Relaxed point defects in ZnAl4S7 (Pmn21)

Each is one defect in a periodic cell, named by the atoms that it adds and removes. Nearby atoms may have rearranged, and its site needn't be the most stable one. Unless it was free, the lattice is the bulk crystal's, which may come from another functional.

One interstitial Al atom (Al33S56Zn8, charge +1), relaxed in r2SCAN+rVV10:
97
Lattice="0 -12.7711 0 0 -6.3855 12.1588 -14.8857 0 0" pbc="T T T"
Zn 0.001 -11.169 0.036
Zn 0.001 -4.768 0.031
S -9.357 -8.492 1.974
S -5.525 -8.496 1.976
S -11.184 -11.719 2.108
S -3.696 -11.721 2.11
S -13.075 -8.486 2.112
S -1.804 -8.488 2.113
S -11.189 -5.337 2.077
S -3.691 -5.338 2.08
S -13.081 -2.115 2.122
S -9.382 -2.118 2.081
S -5.5 -2.12 2.081
S -1.799 -2.116 2.12
S -14.883 -11.719 2.222
S -14.883 -5.347 2.197
Al -11.276 -13.892 2.824
Al -3.605 -13.895 2.824
Al -13.022 -10.548 2.819
Al -1.858 -10.549 2.819
Al -11.234 -7.512 2.768
Al -3.646 -7.515 2.766
Al -13.027 -4.186 2.83
Al -1.853 -4.186 2.83
Zn -7.441 -14.35 3.022
Zn -7.442 -7.959 2.967
S -11.114 -13.85 5.131
S -3.765 -13.852 5.131
S -12.921 -10.646 5.102
S -1.961 -10.647 5.102
S -11.088 -7.495 5.093
S -3.79 -7.495 5.091
S -12.95 -4.359 5.092
S -1.934 -4.357 5.093
S -7.44 -7.475 5.184
S -9.255 -4.307 5.171
S -5.625 -4.307 5.172
S -7.44 -13.901 5.272
S -9.175 -10.762 5.327
S -5.703 -10.759 5.324
Al -11.15 -11.746 5.943
Al -3.732 -11.747 5.943
Al -9.276 -8.557 5.921
Al -5.603 -8.555 5.92
Al -11.063 -5.318 5.878
Al -3.818 -5.32 5.88
Al -9.366 -15.065 5.999
Al -5.515 -15.065 5.998
Zn -14.884 -11.105 6.122
Zn 0.001 -4.814 6.121
Al -7.438 -11.791 6.669
S -13.051 -14.899 8.157
S -1.827 -14.9 8.156
S -9.286 -14.808 8.21
S -5.597 -14.81 8.211
S -11.225 -11.741 8.199
S -3.655 -11.745 8.199
S -13.052 -8.496 8.165
S -9.363 -8.478 8.163
S -5.52 -8.482 8.163
S -1.83 -8.498 8.163
S -11.2 -5.351 8.168
S -3.68 -5.353 8.17
S -14.884 -11.715 8.281
S -14.883 -5.349 8.301
Zn -7.438 -13.306 8.731
Al -13.03 -16.945 8.922
Al -1.851 -16.945 8.922
Al -11.241 -13.937 8.91
Al -3.638 -13.941 8.909
Al -13.043 -10.539 8.938
Al -1.838 -10.54 8.939
Al -11.276 -7.495 8.943
Al -3.607 -7.499 8.942
Zn -7.441 -7.95 9.189
S -7.438 -13.729 11.146
S -12.948 -17.06 11.189
S -1.935 -17.059 11.189
S -9.237 -17.039 11.186
S -5.642 -17.04 11.188
S -11.143 -13.822 11.205
S -3.736 -13.823 11.204
S -9.263 -10.651 11.199
S -5.617 -10.652 11.2
S -12.949 -10.645 11.193
S -1.934 -10.643 11.194
S -11.115 -7.413 11.231
S -3.766 -7.415 11.229
S -7.44 -7.429 11.363
Al -9.234 -14.938 11.816
Al -5.645 -14.939 11.818
Al -11.059 -11.659 11.935
Al -3.822 -11.661 11.937
Al -11.031 -18.003 11.953
Al -3.85 -18.005 11.954
Al -9.301 -8.608 11.964
Al -5.58 -8.609 11.964

One interstitial Al atom (Al33S56Zn8, charge -1), loosely relaxed in r2SCAN+rVV10:
97
Lattice="0 -12.7711 0 0 -6.3855 12.1588 -14.8857 0 0" pbc="T T T"
Zn -14.883 -11.144 0.049
Zn -14.884 -4.818 0.041
S -9.383 -8.552 1.977
S -5.499 -8.552 1.978
S -9.37 -2.107 1.982
S -5.511 -2.109 1.984
S -11.188 -11.737 2.095
S -3.691 -11.736 2.095
S -13.082 -8.509 2.119
S -1.799 -8.509 2.117
S -11.2 -5.366 2.065
S -3.68 -5.365 2.064
S -13.062 -2.121 2.136
S -1.818 -2.12 2.134
S -14.883 -11.721 2.228
S -14.883 -5.349 2.215
Al -11.234 -13.909 2.818
Al -3.646 -13.909 2.817
Al -13.01 -10.569 2.83
Al -1.869 -10.567 2.831
Al -11.236 -7.535 2.781
Al -3.645 -7.534 2.779
Al -13.017 -4.191 2.837
Al -1.864 -4.189 2.836
Zn -7.441 -8.065 2.954
Zn -7.441 -1.744 3.044
S -11.059 -13.812 5.118
S -3.822 -13.808 5.117
S -12.902 -10.681 5.107
S -1.978 -10.679 5.107
S -11.134 -7.472 5.077
S -7.441 -7.455 5.09
S -3.75 -7.469 5.076
S -12.953 -4.327 5.094
S -9.294 -4.309 5.112
S -5.586 -4.307 5.113
S -1.926 -4.322 5.094
S -7.44 -13.946 5.207
S -9.11 -10.666 5.636
S -5.769 -10.663 5.635
Al -11.069 -5.311 5.891
Al -3.81 -5.308 5.89
Al -9.303 -15.063 5.953
Al -5.576 -15.061 5.954
Al -11.069 -11.708 5.969
Al -3.81 -11.705 5.97
Al -9.281 -8.442 5.992
Al -5.601 -8.439 5.994
Zn -14.883 -11.087 6.114
Zn -14.883 -4.778 6.121
Al -7.437 -11.116 7.561
S -9.221 -7.717 8.064
S -5.668 -7.703 8.064
S -9.308 -14.904 8.185
S -5.574 -14.906 8.186
S -13.112 -14.814 8.207
S -1.767 -14.814 8.207
S -11.224 -11.761 8.227
S -3.658 -11.763 8.228
S -13.006 -8.51 8.162
S -1.883 -8.511 8.157
S -11.312 -5.259 8.164
S -3.566 -5.256 8.163
S 0.001 -11.684 8.276
S -14.882 -5.319 8.302
Zn -7.442 -13.37 8.594
Al -13.079 -16.87 8.927
Al -1.798 -16.87 8.927
Al -11.216 -13.966 8.896
Al -3.664 -13.968 8.894
Al -13.026 -10.545 8.945
Al -1.856 -10.544 8.944
Al -11.245 -7.434 8.907
Al -3.64 -7.43 8.906
Zn -7.437 -9.138 8.988
S -7.44 -7.715 10.993
S -12.95 -17.063 11.196
S -9.229 -17.113 11.194
S -5.65 -17.109 11.194
S -1.93 -17.06 11.196
S -11.133 -13.889 11.199
S -3.747 -13.887 11.197
S -7.44 -13.831 11.16
S -12.96 -10.69 11.2
S -9.316 -10.711 11.16
S -5.563 -10.707 11.156
S -1.921 -10.686 11.199
S -11.151 -7.45 11.211
S -3.73 -7.448 11.21
Al -9.221 -15.012 11.828
Al -5.658 -15.009 11.829
Al -11.037 -18.054 11.936
Al -3.843 -18.052 11.936
Al -11.077 -11.729 11.927
Al -3.802 -11.727 11.925
Al -9.281 -8.635 11.862
Al -5.6 -8.632 11.865

One interstitial Al atom (Al33S56Zn8, atomic moments summing to 0.5 μB), relaxed in r2SCAN+rVV10:
97
Lattice="0 -12.7711 0 0 -6.3855 12.1588 -14.8857 0 0" pbc="T T T"
Zn -14.884 -11.174 0.04
Zn -14.884 -4.811 0.04
S -9.377 -8.539 1.972
S -5.503 -8.539 1.972
S -9.374 -2.116 2.018
S -5.507 -2.117 2.018
S -11.183 -11.726 2.097
S -3.698 -11.726 2.097
S -13.077 -8.499 2.106
S -1.803 -8.5 2.105
S -11.192 -5.351 2.06
S -3.688 -5.351 2.059
S -13.067 -2.115 2.123
S -1.813 -2.114 2.122
S -14.883 -11.725 2.227
S -14.883 -5.35 2.212
Al -11.249 -13.899 2.817
Al -3.632 -13.899 2.816
Al -13.015 -10.559 2.822
Al -1.866 -10.559 2.821
Al -11.237 -7.522 2.768
Al -3.643 -7.522 2.768
Al -13.021 -4.184 2.829
Al -1.86 -4.183 2.828
Zn -7.441 -8.029 2.944
Zn -7.44 -1.688 3.047
S -11.078 -13.812 5.121
S -3.804 -13.812 5.12
S -12.901 -10.654 5.103
S -1.981 -10.652 5.102
S -11.126 -7.46 5.076
S -3.754 -7.46 5.075
S -7.441 -7.443 5.099
S -12.955 -4.322 5.089
S -1.927 -4.319 5.089
S -7.44 -13.905 5.224
S -9.276 -4.291 5.152
S -5.605 -4.291 5.152
S -9.113 -10.682 5.574
S -5.766 -10.68 5.574
Al -11.072 -5.292 5.884
Al -3.808 -5.292 5.883
Al -9.305 -15.032 5.956
Al -5.575 -15.032 5.956
Al -11.097 -11.712 5.967
Al -3.783 -11.712 5.967
Al -9.286 -8.451 5.952
Al -5.594 -8.448 5.952
Zn 0.001 -11.075 6.107
Zn -14.884 -4.795 6.116
Al -7.438 -11.201 7.351
S -9.219 -7.945 8.1
S -5.665 -7.942 8.101
S -13.08 -14.861 8.173
S -1.799 -14.861 8.173
S -9.283 -14.808 8.189
S -5.598 -14.808 8.19
S -11.227 -11.743 8.226
S -3.654 -11.744 8.225
S -13.026 -8.5 8.165
S -1.858 -8.5 8.162
S -11.26 -5.301 8.165
S -3.618 -5.301 8.164
S -14.884 -11.697 8.266
S -14.883 -5.339 8.294
Zn -7.44 -13.374 8.765
Al -13.056 -16.914 8.92
Al -1.823 -16.913 8.92
Al -11.235 -13.946 8.898
Al -3.645 -13.947 8.898
Al -13.042 -10.536 8.939
Al -1.839 -10.536 8.939
Al -11.246 -7.473 8.919
Al -3.636 -7.473 8.918
Zn -7.441 -9.195 9.134
S -7.441 -7.711 11.037
S -12.95 -17.073 11.189
S -9.233 -17.092 11.178
S -5.647 -17.091 11.178
S -1.931 -17.07 11.188
S -11.143 -13.871 11.195
S -3.737 -13.87 11.195
S -7.44 -13.787 11.185
S -12.961 -10.672 11.194
S -9.304 -10.696 11.166
S -5.576 -10.693 11.163
S -1.919 -10.668 11.194
S -11.139 -7.445 11.218
S -3.742 -7.444 11.217
Al -9.239 -14.999 11.824
Al -5.64 -14.998 11.825
Al -11.034 -18.043 11.939
Al -3.845 -18.042 11.938
Al -11.085 -11.712 11.921
Al -3.795 -11.711 11.92
Al -9.291 -8.628 11.906
Al -5.59 -8.627 11.906

One interstitial Al atom (Al33S56Zn8, charge +2, atomic moments summing to 0.4 μB), relaxed in r2SCAN+rVV10:
97
Lattice="0 -12.7711 0 0 -6.3855 12.1588 -14.8857 0 0" pbc="T T T"
Zn -14.884 -11.158 0.024
Zn -14.884 -4.759 0.04
S -11.193 -11.717 2.095
S -3.687 -11.717 2.094
S -13.085 -8.478 2.105
S -9.384 -8.519 2.071
S -5.496 -8.522 2.071
S -1.796 -8.479 2.105
S -11.191 -5.328 2.093
S -3.69 -5.329 2.093
S -13.095 -2.111 2.102
S -9.399 -2.127 2.064
S -5.481 -2.129 2.064
S -1.787 -2.112 2.1
S -14.883 -11.72 2.207
S -14.883 -5.345 2.206
Al -11.293 -13.886 2.796
Al -3.587 -13.886 2.795
Al -13.031 -10.542 2.809
Al -1.849 -10.543 2.809
Al -11.27 -7.494 2.803
Al -3.611 -7.495 2.803
Al -13.035 -4.173 2.833
Al -1.846 -4.173 2.833
Zn -7.44 -1.57 2.928
Zn -7.44 -7.939 2.989
S -11.128 -13.835 5.114
S -3.752 -13.836 5.113
S -12.929 -10.62 5.095
S -1.952 -10.619 5.095
S -11.127 -7.462 5.121
S -3.753 -7.462 5.121
S -12.954 -4.313 5.099
S -1.927 -4.31 5.099
S -7.439 -13.886 5.215
S -9.251 -10.695 5.19
S -5.63 -10.695 5.189
S -7.44 -7.44 5.203
S -9.25 -4.301 5.163
S -5.631 -4.301 5.162
Al -9.384 -15.05 5.93
Al -5.496 -15.051 5.931
Al -11.18 -11.735 5.934
Al -3.701 -11.735 5.933
Al -9.294 -8.505 5.915
Al -5.586 -8.505 5.915
Al -11.078 -5.285 5.885
Al -3.802 -5.284 5.885
Zn -14.884 -11.073 6.127
Zn -14.884 -4.809 6.122
Al -7.44 -11.708 6.239
S -13.057 -14.88 8.159
S -1.823 -14.881 8.159
S -9.361 -14.799 8.159
S -5.52 -14.801 8.16
S -11.212 -11.72 8.193
S -3.668 -11.721 8.193
S -13.064 -8.484 8.158
S -9.369 -8.501 8.153
S -5.512 -8.503 8.153
S -1.817 -8.484 8.157
S -11.194 -5.332 8.175
S -3.686 -5.333 8.174
S -14.883 -11.7 8.281
S -14.883 -5.338 8.302
Al -13.033 -16.932 8.922
Al -1.848 -16.933 8.922
Al -13.045 -10.521 8.94
Al -1.836 -10.521 8.94
Al -11.28 -7.49 8.923
Al -3.601 -7.491 8.923
Al -11.291 -13.891 8.957
Al -3.59 -13.893 8.956
Zn -7.441 -14.219 9.165
Zn -7.44 -7.97 9.172
S -9.249 -17.051 11.207
S -5.632 -17.051 11.206
S -12.944 -17.039 11.187
S -1.937 -17.038 11.187
S -11.131 -13.821 11.238
S -3.749 -13.821 11.237
S -9.257 -10.665 11.203
S -5.624 -10.666 11.202
S -12.947 -10.648 11.194
S -1.934 -10.646 11.194
S -11.125 -7.432 11.211
S -3.756 -7.432 11.21
S -7.44 -7.432 11.344
S -7.44 -13.798 11.368
Al -11.054 -18.031 11.942
Al -3.827 -18.031 11.942
Al -9.293 -15 11.95
Al -5.586 -15 11.949
Al -9.302 -8.613 11.943
Al -5.579 -8.613 11.943
Al -11.059 -11.647 11.954
Al -3.821 -11.647 11.954

One interstitial S atom (Al32S57Zn8, charge -2), relaxed in r2SCAN+rVV10:
97
Lattice="0 -12.7711 0 0 -6.3855 12.1588 -14.8857 0 0" pbc="T T T"
Zn -14.882 -11.156 0.016
Zn -14.882 -4.794 0.023
S -9.383 -8.481 1.987
S -5.498 -8.485 1.992
S -9.349 -2.037 2.024
S -5.531 -2.043 2.032
S -11.223 -11.729 2.06
S -3.659 -11.73 2.065
S -13.07 -8.488 2.117
S -1.812 -8.49 2.118
S -11.223 -5.352 2.084
S -3.661 -5.351 2.083
S -13.047 -2.099 2.113
S -1.835 -2.101 2.114
S -14.882 -11.702 2.194
S -14.884 -5.31 2.207
Al -11.238 -13.876 2.844
Al -3.643 -13.877 2.848
Al -13.02 -10.548 2.836
Al -1.859 -10.55 2.837
Al -11.242 -7.518 2.833
Al -3.639 -7.518 2.831
Al -13.02 -4.157 2.839
Al -1.862 -4.159 2.841
Zn -7.442 -8.057 3.017
Zn -7.442 -14.385 3.108
S -9.353 -10.562 4.97
S -5.53 -10.562 4.977
S -11.086 -13.783 5.135
S -3.795 -13.783 5.139
S -12.956 -10.684 5.097
S -1.926 -10.685 5.097
S -11.112 -7.385 5.11
S -3.768 -7.386 5.109
S -12.951 -4.263 5.097
S -1.931 -4.263 5.099
S -9.272 -4.206 5.14
S -5.611 -4.209 5.146
S -7.442 -7.449 5.157
S -7.441 -13.786 5.253
Al -11.024 -11.614 5.866
Al -3.857 -11.615 5.871
Al -9.291 -8.579 5.905
Al -5.591 -8.575 5.903
Al -11.044 -5.239 5.875
Al -3.836 -5.241 5.877
Al -9.276 -14.948 5.977
Al -5.607 -14.948 5.977
Zn -14.884 -11.162 6.101
Zn -14.883 -4.745 6.107
S -7.448 -11.38 8.02
S -9.258 -8.241 8.093
S -5.63 -8.222 8.091
S -13.045 -14.848 8.175
S -9.265 -14.83 8.216
S -5.624 -14.821 8.218
S -1.834 -14.849 8.176
S -11.193 -11.695 8.153
S -3.689 -11.698 8.157
S -13.074 -8.483 8.202
S -1.814 -8.488 8.198
S -11.233 -5.33 8.154
S -3.643 -5.329 8.156
S -14.884 -11.718 8.274
S -14.882 -5.293 8.279
Al -13.017 -16.908 8.9
Al -1.859 -16.909 8.902
Al -11.187 -13.893 8.854
Al -3.694 -13.897 8.856
Al -13.023 -10.552 8.891
Al -1.858 -10.554 8.893
Al -11.202 -7.535 8.856
Al -3.679 -7.533 8.86
Zn -7.442 -13.351 8.965
Zn -7.412 -9.604 9.313
S -7.436 -7.804 10.967
S -12.945 -17.078 11.166
S -9.233 -17.099 11.207
S -5.645 -17.101 11.21
S -1.934 -17.078 11.167
S -11.142 -13.871 11.172
S -3.74 -13.87 11.172
S -12.96 -10.704 11.165
S -1.922 -10.703 11.167
S -11.125 -7.459 11.183
S -3.755 -7.459 11.185
S -7.438 -13.827 11.298
S -9.301 -10.722 11.3
S -5.581 -10.719 11.298
Al -11.042 -18.071 11.92
Al -3.835 -18.07 11.925
Al -9.263 -15.007 11.866
Al -5.617 -15.01 11.872
Al -9.289 -8.623 11.92
Al -5.589 -8.62 11.929
Al -11.106 -11.735 11.952
Al -3.774 -11.735 11.95

One interstitial S atom (Al32S57Zn8), relaxed in r2SCAN+rVV10:
97
Lattice="0 -12.7711 0 0 -6.3855 12.1588 -14.8857 0 0" pbc="T T T"
Zn -14.872 -10.262 0.095
Zn -14.701 -5.797 0.093
S -13.855 -8.117 0.391
S -0.075 -11.544 2.044
S -9.428 -8.51 2.044
S -11.223 -5.256 2.049
S -3.71 -11.702 2.099
S -11.235 -11.635 2.068
S -5.55 -8.479 2.077
S -3.712 -5.304 2.105
S -5.482 -2.109 2.073
S -1.806 -2.069 2.086
S -13.071 -2.015 2.075
S -9.349 -1.994 2.06
S -1.915 -8.453 2.155
S -13.266 -8.333 2.395
S -14.878 -5.295 2.353
Al -3.603 -13.866 2.843
Al -11.265 -13.827 2.822
Al -11.18 -7.351 2.817
Al -13.059 -4.06 2.837
Al -1.873 -4.124 2.819
Al -13.112 -10.64 2.852
Al -1.925 -10.513 2.875
Al -3.701 -7.445 2.881
Zn -7.402 -14.343 3.073
Zn -7.485 -8.019 3.078
S -11.123 -13.783 5.12
S -3.77 -13.8 5.139
S -12.958 -10.596 5.088
S -9.277 -10.639 5.114
S -1.946 -10.645 5.129
S -11.143 -7.405 5.09
S -9.278 -4.266 5.089
S -12.936 -4.171 5.112
S -1.991 -4.212 5.092
S -5.625 -10.661 5.174
S -7.453 -7.433 5.242
S -3.771 -7.415 5.165
S -5.657 -4.281 5.169
S -7.434 -13.811 5.253
Al -9.291 -14.985 5.844
Al -5.58 -14.991 5.884
Al -11.065 -11.629 5.875
Al -3.821 -11.649 5.922
Al -9.303 -8.593 5.874
Al -5.589 -8.6 5.896
Al -11.084 -5.226 5.859
Al -3.836 -5.246 5.897
Zn -0.029 -4.683 6.049
Zn -0.007 -11.084 6.14
S -9.365 -14.925 8.111
S -5.498 -14.901 8.149
S -1.814 -14.88 8.139
S -9.358 -8.497 8.131
S -11.203 -5.379 8.139
S -11.202 -11.759 8.161
S -3.655 -11.748 8.212
S -13.044 -8.565 8.23
S -5.481 -8.49 8.151
S -3.661 -5.375 8.182
S -0.033 -5.347 8.182
S -14.847 -11.78 8.258
S -1.769 -8.595 8.332
S -13.101 -14.924 8.381
Al -13.05 -17.043 8.933
Al -1.846 -16.934 8.895
Al -11.232 -13.927 8.902
Al -3.607 -13.916 8.927
Al -11.252 -7.538 8.929
Al -3.574 -7.536 8.949
Al -1.797 -10.668 9.047
Al -13.029 -10.62 8.992
Zn -7.437 -14.413 9.139
Zn -7.42 -8.017 9.151
S -13.161 -17.703 11.071
S -1.956 -16.964 11.142
S -9.311 -17.073 11.207
S -3.767 -13.874 11.22
S -10.954 -13.771 11.165
S -13.022 -10.849 11.243
S -9.157 -10.666 11.247
S -5.457 -10.639 11.165
S -11.029 -7.494 11.209
S -3.68 -7.417 11.24
S -5.654 -17.103 11.274
S -7.401 -13.851 11.316
S -1.671 -11.073 11.279
S -7.358 -7.453 11.322
Al -11.121 -18.079 11.908
Al -9.24 -15.017 11.928
Al -11.015 -11.604 11.892
Al -3.781 -18.013 11.952
Al -5.572 -15.038 11.962
Al -3.721 -11.707 11.963
Al -9.205 -8.604 11.963
Al -5.493 -8.605 11.963

One interstitial S atom (Al32S57Zn8, charge +2), relaxed in r2SCAN+rVV10:
97
Lattice="0 -12.7711 0 0 -6.3855 12.1588 -14.8857 0 0" pbc="T T T"
Zn 0 -11.198 0.043
Zn -14.884 -4.812 0.021
S -9.394 -2.174 2.04
S -5.488 -2.151 2.039
S -11.171 -11.736 2.107
S -3.709 -11.715 2.109
S -13.087 -8.502 2.114
S -9.387 -8.534 2.094
S -5.489 -8.511 2.093
S -1.792 -8.486 2.111
S -11.197 -5.336 2.081
S -3.685 -5.316 2.081
S -13.093 -2.11 2.1
S -1.791 -2.093 2.098
S -0.001 -11.728 2.238
S -0.003 -5.346 2.2
Al -11.267 -13.921 2.784
Al -3.615 -13.901 2.786
Al -13.013 -10.568 2.811
Al -1.865 -10.55 2.812
Al -11.28 -7.493 2.8
Al -3.595 -7.473 2.8
Al -13.039 -4.173 2.824
Al -1.843 -4.155 2.825
Zn -7.442 -7.878 2.962
Zn -7.443 -1.722 3.02
S -11.071 -13.867 5.099
S -3.814 -13.849 5.099
S -12.859 -10.661 5.101
S -2.017 -10.643 5.102
S -11.159 -7.46 5.117
S -3.715 -7.437 5.118
S -12.959 -4.284 5.093
S -9.27 -4.345 5.141
S -5.611 -4.328 5.142
S -1.922 -4.249 5.096
S -7.447 -13.923 5.198
S -9.068 -10.613 5.212
S -5.799 -10.594 5.209
S -7.441 -7.299 5.155
Al -9.283 -15.077 5.898
Al -5.601 -15.06 5.899
Al -3.757 -11.791 5.95
Al -9.265 -8.384 5.896
Al -5.607 -8.364 5.897
Al -11.103 -5.278 5.884
Al -3.776 -5.253 5.885
Al -11.124 -11.81 5.953
Zn -14.883 -11.054 6.099
Zn -0.001 -4.747 6.126
S -7.431 -10.801 6.543
S -13.06 -8.521 8.143
S -9.371 -8.466 8.127
S -1.82 -8.504 8.145
S -5.51 -8.444 8.128
S -13.065 -14.883 8.182
S -9.362 -14.9 8.151
S -5.519 -14.875 8.15
S -1.814 -14.863 8.184
S -11.159 -11.748 8.194
S -3.722 -11.729 8.191
S -0.003 -11.713 8.243
S -11.217 -5.345 8.174
S -3.665 -5.324 8.177
S -0.004 -5.332 8.294
Al -13.041 -16.939 8.935
Al -1.84 -16.919 8.936
Al -11.256 -13.942 8.944
Al -3.624 -13.921 8.944
Al -13.032 -10.559 8.919
Al -1.849 -10.542 8.922
Al -11.296 -7.5 8.922
Al -3.584 -7.48 8.921
Zn -7.443 -14.422 9.195
Zn -7.443 -7.952 9.163
S -12.947 -17.079 11.201
S -9.236 -17.085 11.23
S -5.64 -17.065 11.232
S -1.933 -17.054 11.203
S -11.116 -13.85 11.228
S -3.767 -13.828 11.229
S -12.947 -10.707 11.17
S -9.254 -10.691 11.168
S -5.625 -10.671 11.168
S -1.931 -10.681 11.174
S -11.13 -7.458 11.208
S -3.75 -7.438 11.207
S -7.446 -7.451 11.337
S -7.446 -13.844 11.363
Al -11.049 -18.063 11.948
Al -11.047 -11.674 11.942
Al -3.831 -11.652 11.942
Al -9.3 -8.644 11.932
Al -5.579 -8.624 11.932
Al -3.829 -18.043 11.95
Al -9.295 -15.034 11.968
Al -5.584 -15.014 11.969

One interstitial S atom (Al32S57Zn8, charge -1, atomic moments summing to 0.6 μB), loosely relaxed in r2SCAN+rVV10:
97
Lattice="0 -12.7711 0 0 -6.3855 12.1588 -14.8857 0 0" pbc="T T T"
Zn -14.882 -4.81 0.033
S -9.386 -8.51 1.999
S -5.494 -8.519 2.004
S -9.365 -2.069 2.037
S -5.515 -2.07 2.041
S -11.216 -11.724 2.069
S -3.665 -11.722 2.073
S -13.067 -8.485 2.091
S -1.814 -8.485 2.091
S -11.209 -5.346 2.073
S -3.673 -5.346 2.072
S -13.062 -2.106 2.099
S -1.819 -2.106 2.101
S -14.884 -11.706 2.174
S -14.883 -5.326 2.214
Al -11.257 -13.881 2.829
Al -3.622 -13.88 2.832
Al -13.03 -10.543 2.818
Al -1.85 -10.543 2.819
Al -11.244 -7.515 2.815
Al -3.638 -7.515 2.815
Al -13.02 -4.162 2.836
Al -1.861 -4.163 2.836
Zn -7.441 -8.072 3.013
Zn -7.441 -1.638 3.082
S -11.111 -13.794 5.12
S -3.768 -13.793 5.123
S -12.96 -10.659 5.085
S -1.928 -10.652 5.086
S -9.307 -10.611 5.052
S -5.594 -10.62 5.089
S -11.114 -7.405 5.101
S -3.768 -7.407 5.101
S -12.947 -4.273 5.096
S -1.934 -4.274 5.095
S -7.44 -13.808 5.233
S -7.442 -7.451 5.153
S -9.264 -4.225 5.156
S -5.617 -4.226 5.159
Al -11.058 -11.628 5.85
Al -9.291 -14.952 5.941
Al -5.59 -14.952 5.941
Al -3.823 -11.628 5.857
Al -9.295 -8.579 5.883
Al -5.589 -8.574 5.887
Al -11.048 -5.253 5.874
Al -3.832 -5.254 5.874
Zn -0.001 -11.127 6.109
Zn -14.884 -4.746 6.104
S -11.195 -11.704 8.149
S -7.471 -11.366 8.147
S -9.272 -8.284 8.093
S -5.612 -8.263 8.095
S -13.047 -14.868 8.159
S -1.83 -14.866 8.161
S -9.27 -14.806 8.196
S -5.609 -14.803 8.196
S -3.682 -11.703 8.155
S -13.068 -8.477 8.193
S -1.813 -8.478 8.193
S -11.214 -5.33 8.158
S -3.66 -5.329 8.159
S -14.882 -11.701 8.278
S -14.881 -5.305 8.276
Al -13.016 -16.924 8.899
Al -1.859 -16.923 8.9
Al -11.214 -13.898 8.856
Al -3.664 -13.898 8.86
Al -13.02 -10.536 8.904
Al -1.856 -10.537 8.907
Al -11.21 -7.526 8.871
Al -3.666 -7.523 8.877
Zn -7.44 -13.5 8.998
Zn -7.423 -9.387 9.319
S -7.439 -7.706 11.045
S -12.94 -17.068 11.164
S -9.238 -17.092 11.21
S -5.64 -17.09 11.209
S -1.94 -17.062 11.166
S -11.134 -13.857 11.165
S -3.746 -13.855 11.169
S -12.958 -10.696 11.174
S -1.92 -10.691 11.177
S -11.125 -7.455 11.188
S -3.751 -7.451 11.193
S -7.439 -13.814 11.319
S -9.289 -10.694 11.255
S -5.589 -10.686 11.251
Al -11.046 -18.063 11.929
Al -3.833 -18.058 11.932
Al -9.27 -15.009 11.879
Al -5.609 -15.009 11.882
Al -11.093 -11.717 11.941
Al -3.787 -11.713 11.939
Al -9.293 -8.605 11.936
Al -5.585 -8.6 11.941
Zn -14.884 -17.554 12.149

Zn in place of one Al atom (Al31S56Zn9, charge +1), relaxed in r2SCAN+rVV10:
96
Lattice="0 -12.7711 0 0 -6.3855 12.1588 -14.8857 0 0" pbc="T T T"
S -12.016 -8.737 1.893
S -9.873 -8.723 1.948
S -11.024 -11.906 2.048
S -5.475 -8.622 2.011
S -11.212 -5.081 1.985
S -3.59 -11.722 2.08
S -1.802 -8.436 2.099
S -3.728 -5.339 2.086
S -9.338 -2.246 2.064
S -5.489 -2.071 2.064
S -1.799 -2.129 2.102
S -14.758 -11.521 2.179
S -14.882 -5.341 2.174
S -13.149 -2.028 2.157
Al -11.225 -14.03 2.825
Al -3.589 -13.889 2.835
Al -12.75 -10.714 2.841
Al -1.815 -10.492 2.839
Al -3.637 -7.492 2.834
Al -1.87 -4.192 2.826
Al -13.08 -4.103 2.825
Zn -11.032 -6.962 3.127
Zn -7.437 -1.637 3.068
Zn -7.188 -8.384 3.333
S -11.111 -13.821 5.117
S -3.779 -13.794 5.126
S -12.921 -10.609 5.068
S -9.267 -10.611 5.097
S -1.938 -10.638 5.088
S -3.824 -7.417 5.125
S -12.958 -4.29 5.094
S -1.943 -4.303 5.09
S -7.454 -13.806 5.231
S -5.661 -10.616 5.156
S -9.273 -4.284 5.176
S -5.644 -4.259 5.155
S -11.189 -7.394 5.303
S -7.5 -7.434 5.275
Al -11.047 -11.652 5.838
Al -9.291 -14.986 5.878
Al -5.607 -14.97 5.882
Al -3.836 -11.634 5.853
Al -9.366 -8.594 5.942
Al -3.839 -5.247 5.882
Al -5.601 -8.585 5.967
Al -11.079 -5.225 5.969
Zn -14.878 -11.154 6.061
Zn -0.003 -4.737 6.121
S -13.121 -14.871 8.135
S -9.404 -14.831 8.136
S -11.234 -11.684 8.117
S -3.709 -11.698 8.148
S -13.097 -8.45 8.147
S -5.565 -14.833 8.154
S -1.85 -14.844 8.169
S -0.016 -11.701 8.234
S -9.391 -8.504 8.191
S -5.519 -8.466 8.2
S -1.829 -8.478 8.164
S -11.207 -5.304 8.244
S -3.693 -5.318 8.175
S -0.02 -5.302 8.297
Al -11.323 -13.85 8.829
Al -13.05 -16.907 8.921
Al -1.874 -16.899 8.909
Al -3.659 -13.865 8.899
Al -13.069 -10.51 8.868
Al -1.875 -10.539 8.889
Al -11.29 -7.498 8.918
Al -3.608 -7.476 8.932
Zn -7.492 -14.312 9.168
Zn -7.463 -7.983 9.195
S -9.279 -17.092 11.143
S -11.21 -13.764 11.113
S -9.253 -10.686 11.128
S -12.984 -10.616 11.128
S -12.927 -17.065 11.186
S -5.655 -17.107 11.202
S -1.951 -17.016 11.179
S -3.849 -13.824 11.196
S -5.664 -10.656 11.223
S -1.961 -10.725 11.151
S -11.138 -7.509 11.21
S -3.741 -7.436 11.223
S -7.544 -13.861 11.389
S -7.452 -7.437 11.366
Al -9.458 -15.033 11.821
Al -11.048 -18.127 11.901
Al -3.821 -18.041 11.949
Al -5.66 -15.04 11.888
Al -3.867 -11.66 11.945
Al -11.089 -11.601 11.869
Al -9.28 -8.662 11.95
Al -5.579 -8.601 11.963
Zn -0.005 -17.523 12.13
Zn -0.011 -11.146 12.157
